Relaxed structures from a DFT study of In on Ir's site in Ir (Fm-3m)

They can include metastable forms and reference structures, such as a clean host or a free molecule. Learned potentials proposed many of the starting structures, and made any amorphous part.

A periodic cell (InIr215), relaxed in r2SCAN:
216
Lattice="0 11.5368 11.5368 11.5368 0 11.5368 11.5368 11.5368 0" pbc="T T T"
In 0 0 0
Ir 1.956 1.956 0
Ir 3.862 3.862 0
Ir 5.768 5.768 0
Ir 7.675 7.675 0
Ir 9.581 9.581 0
Ir 3.849 1.925 1.925
Ir 1.925 3.849 1.925
Ir 5.771 3.846 1.925
Ir 3.846 5.771 1.925
Ir 7.691 5.766 1.925
Ir 5.766 7.691 1.925
Ir 9.612 7.688 1.925
Ir 7.688 9.612 1.925
Ir 1.956 0 1.956
Ir 0 1.956 1.956
Ir 11.537 9.581 1.956
Ir 9.581 11.537 1.956
Ir 1.925 1.925 3.849
Ir 5.771 1.925 3.846
Ir 3.845 3.845 3.845
Ir 7.691 3.846 3.846
Ir 1.925 5.771 3.846
Ir 5.768 5.768 3.846
Ir 9.612 5.766 3.846
Ir 3.846 7.691 3.846
Ir 7.691 7.691 3.845
Ir 5.766 9.612 3.846
Ir 9.612 9.612 3.849
Ir 13.462 9.612 3.849
Ir 11.537 11.537 3.836
Ir 9.612 13.462 3.849
Ir 3.862 0 3.862
Ir 0 3.862 3.862
Ir 11.537 7.675 3.862
Ir 7.675 11.537 3.862
Ir 5.768 0 5.768
Ir 3.846 1.925 5.771
Ir 7.691 1.925 5.766
Ir 1.925 3.846 5.771
Ir 5.768 3.846 5.768
Ir 9.612 3.846 5.766
Ir 0 5.768 5.768
Ir 3.846 5.768 5.768
Ir 7.69 5.768 5.768
Ir 11.537 5.768 5.768
Ir 1.925 7.691 5.766
Ir 5.768 7.69 5.768
Ir 9.612 7.691 5.771
Ir 13.462 7.691 5.771
Ir 3.846 9.612 5.766
Ir 7.691 9.612 5.771
Ir 11.537 9.614 5.769
Ir 15.383 9.612 5.771
Ir 5.768 11.537 5.768
Ir 9.614 11.537 5.769
Ir 13.459 11.537 5.769
Ir 7.691 13.462 5.771
Ir 11.537 13.459 5.769
Ir 9.612 15.383 5.771
Ir 7.675 0 7.675
Ir 5.766 1.925 7.691
Ir 9.612 1.925 7.688
Ir 3.846 3.846 7.691
Ir 7.691 3.845 7.691
Ir 11.537 3.862 7.675
Ir 1.925 5.766 7.691
Ir 5.768 5.768 7.69
Ir 9.612 5.771 7.691
Ir 13.462 5.771 7.691
Ir 0 7.675 7.675
Ir 3.845 7.691 7.691
Ir 7.691 7.691 7.691
Ir 11.537 7.693 7.693
Ir 15.383 7.691 7.691
Ir 1.925 9.612 7.688
Ir 5.771 9.612 7.691
Ir 9.614 9.614 7.692
Ir 13.459 9.614 7.692
Ir 17.303 9.612 7.691
Ir 3.862 11.537 7.675
Ir 7.693 11.537 7.693
Ir 11.537 11.537 7.692
Ir 15.381 11.537 7.693
Ir 5.771 13.462 7.691
Ir 9.614 13.459 7.692
Ir 13.459 13.459 7.692
Ir 7.691 15.383 7.691
Ir 11.537 15.381 7.693
Ir 9.612 17.303 7.691
Ir 9.581 0 9.581
Ir 7.688 1.925 9.612
Ir 11.537 1.956 9.581
Ir 5.766 3.846 9.612
Ir 9.612 3.849 9.612
Ir 13.462 3.849 9.612
Ir 3.846 5.766 9.612
Ir 7.691 5.771 9.612
Ir 11.537 5.769 9.614
Ir 15.383 5.771 9.612
Ir 1.925 7.688 9.612
Ir 5.771 7.691 9.612
Ir 9.614 7.692 9.614
Ir 13.459 7.692 9.614
Ir 17.303 7.691 9.612
Ir 0 9.581 9.581
Ir 3.849 9.612 9.612
Ir 7.692 9.614 9.614
Ir 11.537 9.614 9.614
Ir 15.382 9.614 9.614
Ir 19.225 9.612 9.612
Ir 1.956 11.537 9.581
Ir 5.769 11.537 9.614
Ir 9.614 11.537 9.614
Ir 13.459 11.537 9.614
Ir 17.305 11.537 9.614
Ir 3.849 13.462 9.612
Ir 7.692 13.459 9.614
Ir 11.537 13.459 9.614
Ir 15.382 13.459 9.614
Ir 5.771 15.383 9.612
Ir 9.614 15.382 9.614
Ir 13.459 15.382 9.614
Ir 7.691 17.303 9.612
Ir 11.537 17.305 9.614
Ir 9.612 19.225 9.612
Ir 9.581 1.956 11.537
Ir 11.537 3.836 11.537
Ir 7.675 3.862 11.537
Ir 5.768 5.768 11.537
Ir 9.614 5.769 11.537
Ir 13.459 5.769 11.537
Ir 3.862 7.675 11.537
Ir 7.693 7.693 11.537
Ir 11.537 7.692 11.537
Ir 15.381 7.693 11.537
Ir 1.956 9.581 11.537
Ir 5.769 9.614 11.537
Ir 9.614 9.614 11.537
Ir 13.459 9.614 11.537
Ir 17.305 9.614 11.537
Ir 3.836 11.537 11.537
Ir 7.692 11.537 11.537
Ir 11.537 11.537 11.537
Ir 15.381 11.537 11.537
Ir 19.238 11.537 11.537
Ir 5.769 13.459 11.537
Ir 9.614 13.459 11.537
Ir 13.459 13.459 11.537
Ir 17.305 13.459 11.537
Ir 7.693 15.381 11.537
Ir 11.537 15.381 11.537
Ir 15.381 15.381 11.537
Ir 9.614 17.305 11.537
Ir 13.459 17.305 11.537
Ir 11.537 19.238 11.537
Ir 9.612 3.849 13.462
Ir 7.691 5.771 13.462
Ir 11.537 5.769 13.459
Ir 5.771 7.691 13.462
Ir 9.614 7.692 13.459
Ir 13.459 7.692 13.459
Ir 3.849 9.612 13.462
Ir 7.692 9.614 13.459
Ir 11.537 9.614 13.459
Ir 15.382 9.614 13.459
Ir 5.769 11.537 13.459
Ir 9.614 11.537 13.459
Ir 13.459 11.537 13.459
Ir 17.305 11.537 13.459
Ir 7.692 13.459 13.459
Ir 11.537 13.459 13.459
Ir 15.382 13.459 13.459
Ir 19.225 13.462 13.462
Ir 9.614 15.382 13.459
Ir 13.459 15.382 13.459
Ir 17.303 15.383 13.462
Ir 11.537 17.305 13.459
Ir 15.383 17.303 13.462
Ir 13.462 19.225 13.462
Ir 9.612 5.771 15.383
Ir 7.691 7.691 15.383
Ir 11.537 7.693 15.381
Ir 5.771 9.612 15.383
Ir 9.614 9.614 15.382
Ir 13.459 9.614 15.382
Ir 7.693 11.537 15.381
Ir 11.537 11.537 15.381
Ir 15.381 11.537 15.381
Ir 9.614 13.459 15.382
Ir 13.459 13.459 15.382
Ir 17.303 13.462 15.383
Ir 11.537 15.381 15.381
Ir 15.383 15.383 15.383
Ir 19.228 15.382 15.382
Ir 13.462 17.303 15.383
Ir 17.305 17.305 15.383
Ir 15.382 19.228 15.382
Ir 9.612 7.691 17.303
Ir 7.691 9.612 17.303
Ir 11.537 9.614 17.305
Ir 9.614 11.537 17.305
Ir 13.459 11.537 17.305
Ir 11.537 13.459 17.305
Ir 15.383 13.462 17.303
Ir 13.462 15.383 17.303
Ir 17.305 15.383 17.305
Ir 15.383 17.305 17.305
Ir 19.227 17.305 17.305
Ir 17.305 19.227 17.305
Ir 9.612 9.612 19.225
Ir 11.537 11.537 19.238
Ir 13.462 13.462 19.225
Ir 15.382 15.382 19.228
Ir 17.305 17.305 19.227
Ir 19.228 19.228 19.228
